Relaxed structures from a DFT study of CH3CHCH2 adsorbed on W(110)

They can include metastable forms and reference structures, such as a clean host or a free molecule. Learned potentials proposed many of the starting structures, and made any amorphous part.

A slab (C3H6W64), relaxed in rev-vdW-DF2 with the first 32 atoms held:
73
Lattice="10.9878 0 0 -3.6626 10.3594 0 0 0 25" pbc="T T F"
W 0 0 6
W 2.747 0 6
W 5.494 0 6
W 8.241 0 6
W -0.916 2.59 6
W 1.831 2.59 6
W 4.578 2.59 6
W 7.325 2.59 6
W -1.831 5.18 6
W 0.916 5.18 6
W 3.663 5.18 6
W 6.41 5.18 6
W -2.747 7.769 6
W 0 7.769 6
W 2.747 7.769 6
W 5.494 7.769 6
W 0.916 1.295 8.243
W 3.663 1.295 8.243
W 6.41 1.295 8.243
W 9.156 1.295 8.243
W 0 3.885 8.243
W 2.747 3.885 8.243
W 5.494 3.885 8.243
W 8.241 3.885 8.243
W -0.916 6.475 8.243
W 1.831 6.475 8.243
W 4.578 6.475 8.243
W 7.325 6.475 8.243
W -1.831 9.064 8.243
W 0.916 9.064 8.243
W 3.663 9.064 8.243
W 6.41 9.064 8.243
W 2.75 0.006 10.493
W -0.908 2.587 10.487
W 1.831 2.602 10.478
W 4.583 2.587 10.495
W 7.329 2.588 10.489
W -1.825 5.176 10.481
W 0.915 5.184 10.489
W 3.664 5.179 10.494
W 6.414 5.176 10.495
W -0.015 7.78 10.501
W 2.743 7.768 10.488
W 5.481 7.765 10.478
W 8.237 7.765 10.495
W -3.652 10.351 10.496
W 1.837 10.355 10.48
W 4.583 10.353 10.486
W 3.706 1.301 12.631
W 7.336 6.431 12.632
W 0.904 1.292 12.681
W 6.423 1.294 12.658
W 9.157 1.293 12.653
W -0.001 3.876 12.658
W 2.745 3.889 12.653
W 5.493 3.886 12.664
W 8.247 3.874 12.66
W -0.914 6.46 12.656
W 1.832 6.473 12.658
W 4.573 6.474 12.652
W 0.929 9.067 12.651
W 3.669 9.068 12.658
W 6.399 9.076 12.677
W -1.846 9.076 12.772
C -3.184 9.106 14.613
C -2.32 10.304 14.642
H 0.675 0.883 14.679
H 6.694 9.363 14.729
H 8.036 8.289 15.306
H 3.121 0.884 15.488
C 2.417 0.066 15.71
H -0.662 9.497 15.79
H 1.961 0.27 16.696

A slab (C3H6W64), relaxed in rev-vdW-DF2 with the first 32 atoms held:
73
Lattice="10.9878 0 0 -3.6626 10.3594 0 0 0 25" pbc="T T F"
W 0 0 6
W 2.747 0 6
W 5.494 0 6
W 8.241 0 6
W -0.916 2.59 6
W 1.831 2.59 6
W 4.578 2.59 6
W 7.325 2.59 6
W -1.831 5.18 6
W 0.916 5.18 6
W 3.663 5.18 6
W 6.41 5.18 6
W -2.747 7.769 6
W 0 7.769 6
W 2.747 7.769 6
W 5.494 7.769 6
W 0.916 1.295 8.243
W 3.663 1.295 8.243
W 6.41 1.295 8.243
W 9.156 1.295 8.243
W 0 3.885 8.243
W 2.747 3.885 8.243
W 5.494 3.885 8.243
W 8.241 3.885 8.243
W -0.916 6.475 8.243
W 1.831 6.475 8.243
W 4.578 6.475 8.243
W 7.325 6.475 8.243
W -1.831 9.064 8.243
W 0.916 9.064 8.243
W 3.663 9.064 8.243
W 6.41 9.064 8.243
W 0.003 0 10.487
W 8.25 0.024 10.464
W -0.916 2.591 10.495
W 1.835 2.587 10.489
W 4.578 2.59 10.489
W 7.321 2.595 10.491
W 0.911 5.161 10.468
W 3.655 5.181 10.496
W 6.401 5.184 10.492
W 9.149 5.182 10.491
W 0.005 7.762 10.503
W 2.742 7.772 10.49
W 5.485 7.77 10.492
W 8.236 7.769 10.481
W -0.904 10.354 10.497
W 1.832 10.357 10.502
W 9.155 1.305 12.646
W 0.011 3.9 12.644
W -0.952 6.466 12.64
W 3.688 9.094 12.647
W 6.427 9.063 12.645
W 0.916 1.3 12.655
W 3.663 1.292 12.667
W 6.403 1.292 12.659
W 2.747 3.891 12.656
W 5.484 3.894 12.66
W 8.234 3.886 12.659
W 1.824 6.51 12.718
W 4.561 6.471 12.693
W 7.29 6.484 12.661
W -1.838 9.05 12.664
W 0.853 9.072 12.733
C 3.218 7.595 14.397
C 1.71 7.62 14.589
H 3.622 8.674 14.609
H 1.391 8.729 14.691
H 3.78 6.986 15.132
H 0.019 6.911 15.757
C 1.119 6.92 15.81
H 1.461 5.876 15.858
H 1.417 7.429 16.745

A slab (C3H6W64), relaxed in rev-vdW-DF2 with the first 32 atoms held:
73
Lattice="10.9878 0 0 -3.6626 10.3594 0 0 0 25" pbc="T T F"
W 0 0 6
W 2.747 0 6
W 5.494 0 6
W 8.241 0 6
W -0.916 2.59 6
W 1.831 2.59 6
W 4.578 2.59 6
W 7.325 2.59 6
W -1.831 5.18 6
W 0.916 5.18 6
W 3.663 5.18 6
W 6.41 5.18 6
W -2.747 7.769 6
W 0 7.769 6
W 2.747 7.769 6
W 5.494 7.769 6
W 0.916 1.295 8.243
W 3.663 1.295 8.243
W 6.41 1.295 8.243
W 9.156 1.295 8.243
W 0 3.885 8.243
W 2.747 3.885 8.243
W 5.494 3.885 8.243
W 8.241 3.885 8.243
W -0.916 6.475 8.243
W 1.831 6.475 8.243
W 4.578 6.475 8.243
W 7.325 6.475 8.243
W -1.831 9.064 8.243
W 0.916 9.064 8.243
W 3.663 9.064 8.243
W 6.41 9.064 8.243
W 5.491 0 10.5
W 8.239 -0.001 10.49
W -0.905 2.58 10.492
W 1.836 2.579 10.492
W 4.598 2.607 10.463
W 7.331 2.588 10.49
W -1.829 5.173 10.488
W 0.917 5.177 10.482
W 3.661 5.183 10.488
W 6.41 5.179 10.495
W -0.007 7.773 10.501
W 2.739 7.778 10.498
W 5.49 7.774 10.491
W 8.224 7.757 10.469
W -3.655 10.354 10.5
W -0.918 10.356 10.489
W 3.687 1.336 12.637
W 9.156 1.286 12.648
W 0.02 3.871 12.647
W 2.746 3.91 12.643
W 5.506 3.888 12.647
W -0.915 6.439 12.639
W 7.335 6.487 12.648
W 0.937 1.273 12.734
W 6.411 1.288 12.659
W 8.246 3.878 12.659
W 1.819 6.466 12.666
W 4.581 6.477 12.66
W -1.81 9.049 12.705
W 0.931 9.009 12.731
W 3.653 9.062 12.668
W 6.41 9.058 12.654
C 2.434 0.445 14.423
H 3.361 1.148 14.588
C -0.704 9.393 14.563
H 0.474 1.49 14.843
H 0.419 9.397 14.774
C 1.344 0.959 15.356
H -1.135 8.771 15.363
H 0.871 0.128 15.898
H 1.727 1.717 16.056

A slab (C3H6W64), relaxed in rev-vdW-DF2 with the first 32 atoms held:
73
Lattice="10.9878 0 0 -3.6626 10.3594 0 0 0 25" pbc="T T F"
W 0 0 6
W 2.747 0 6
W 5.494 0 6
W 8.241 0 6
W -0.916 2.59 6
W 1.831 2.59 6
W 4.578 2.59 6
W 7.325 2.59 6
W -1.831 5.18 6
W 0.916 5.18 6
W 3.663 5.18 6
W 6.41 5.18 6
W -2.747 7.769 6
W 0 7.769 6
W 2.747 7.769 6
W 5.494 7.769 6
W 0.916 1.295 8.243
W 3.663 1.295 8.243
W 6.41 1.295 8.243
W 9.156 1.295 8.243
W 0 3.885 8.243
W 2.747 3.885 8.243
W 5.494 3.885 8.243
W 8.241 3.885 8.243
W -0.916 6.475 8.243
W 1.831 6.475 8.243
W 4.578 6.475 8.243
W 7.325 6.475 8.243
W -1.831 9.064 8.243
W 0.916 9.064 8.243
W 3.663 9.064 8.243
W 6.41 9.064 8.243
W 0 0.001 10.498
W 2.747 0.001 10.486
W 5.495 0.001 10.492
W 1.82 2.601 10.502
W 4.578 2.592 10.483
W 7.33 2.587 10.492
W 10.068 2.587 10.484
W -1.818 5.17 10.499
W 0.926 5.192 10.469
W 3.666 5.176 10.491
W 6.412 5.179 10.487
W -0.002 7.769 10.488
W 2.749 7.77 10.496
W 5.497 7.769 10.492
W 8.24 7.768 10.486
W 4.578 10.344 10.476
W 6.398 1.294 12.642
W -0.914 6.478 12.647
W 1.829 6.461 12.644
W 0.973 1.252 12.669
W 3.675 1.296 12.658
W 9.18 1.294 12.671
W 2.761 3.883 12.654
W 5.5 3.881 12.663
W 8.205 3.909 12.671
W 4.585 6.475 12.659
W 7.326 6.474 12.662
W -1.825 9.054 12.658
W 0.92 9.057 12.658
W 3.669 9.066 12.654
W 6.413 9.067 12.662
W 0.006 3.858 12.778
C 9.475 2.955 14.358
H 9.262 1.865 14.674
H 8.608 3.56 14.777
C -0.187 3.404 14.912
H 0.763 1.419 15.021
H -0.27 4.333 15.494
C 0.643 2.358 15.622
H 1.655 2.726 15.837
H 0.174 2.027 16.569

A slab (C3H6W64), relaxed in rev-vdW-DF2 with the first 32 atoms held:
73
Lattice="10.9878 0 0 -3.6626 10.3594 0 0 0 25" pbc="T T F"
W 0 0 6
W 2.747 0 6
W 5.494 0 6
W 8.241 0 6
W -0.916 2.59 6
W 1.831 2.59 6
W 4.578 2.59 6
W 7.325 2.59 6
W -1.831 5.18 6
W 0.916 5.18 6
W 3.663 5.18 6
W 6.41 5.18 6
W -2.747 7.769 6
W 0 7.769 6
W 2.747 7.769 6
W 5.494 7.769 6
W 0.916 1.295 8.243
W 3.663 1.295 8.243
W 6.41 1.295 8.243
W 9.156 1.295 8.243
W 0 3.885 8.243
W 2.747 3.885 8.243
W 5.494 3.885 8.243
W 8.241 3.885 8.243
W -0.916 6.475 8.243
W 1.831 6.475 8.243
W 4.578 6.475 8.243
W 7.325 6.475 8.243
W -1.831 9.064 8.243
W 0.916 9.064 8.243
W 3.663 9.064 8.243
W 6.41 9.064 8.243
W 5.485 0.011 10.498
W 8.24 0.002 10.483
W -0.914 2.59 10.484
W 1.845 2.579 10.499
W 4.588 2.599 10.472
W 7.328 2.587 10.49
W -1.828 5.179 10.491
W 0.915 5.178 10.486
W 3.659 5.178 10.49
W 6.411 5.18 10.496
W -0.002 7.769 10.493
W 2.75 7.768 10.484
W 5.495 7.771 10.493
W 8.242 7.756 10.48
W -3.661 10.356 10.492
W -0.922 10.355 10.484
W 5.495 3.873 12.643
W 0.969 9.023 12.645
W 6.398 9.063 12.642
W 0.868 1.323 12.663
W 6.417 1.29 12.657
W 9.158 1.291 12.661
W -0.003 3.888 12.66
W 2.748 3.886 12.65
W 8.247 3.887 12.656
W -0.909 6.484 12.664
W 1.838 6.466 12.66
W 4.584 6.469 12.659
W 7.332 6.48 12.656
W -1.795 9.076 12.685
W 3.667 9.062 12.661
W 3.664 1.269 12.787
C 2.138 0.4 14.366
H 1.224 0.969 14.746
H -1.684 9.665 14.69
C 3.397 0.974 14.948
H 4.062 0.197 15.349
H 2.593 2.929 15.483
C 3.266 2.154 15.892
H 4.246 2.624 16.058
H 2.863 1.843 16.873
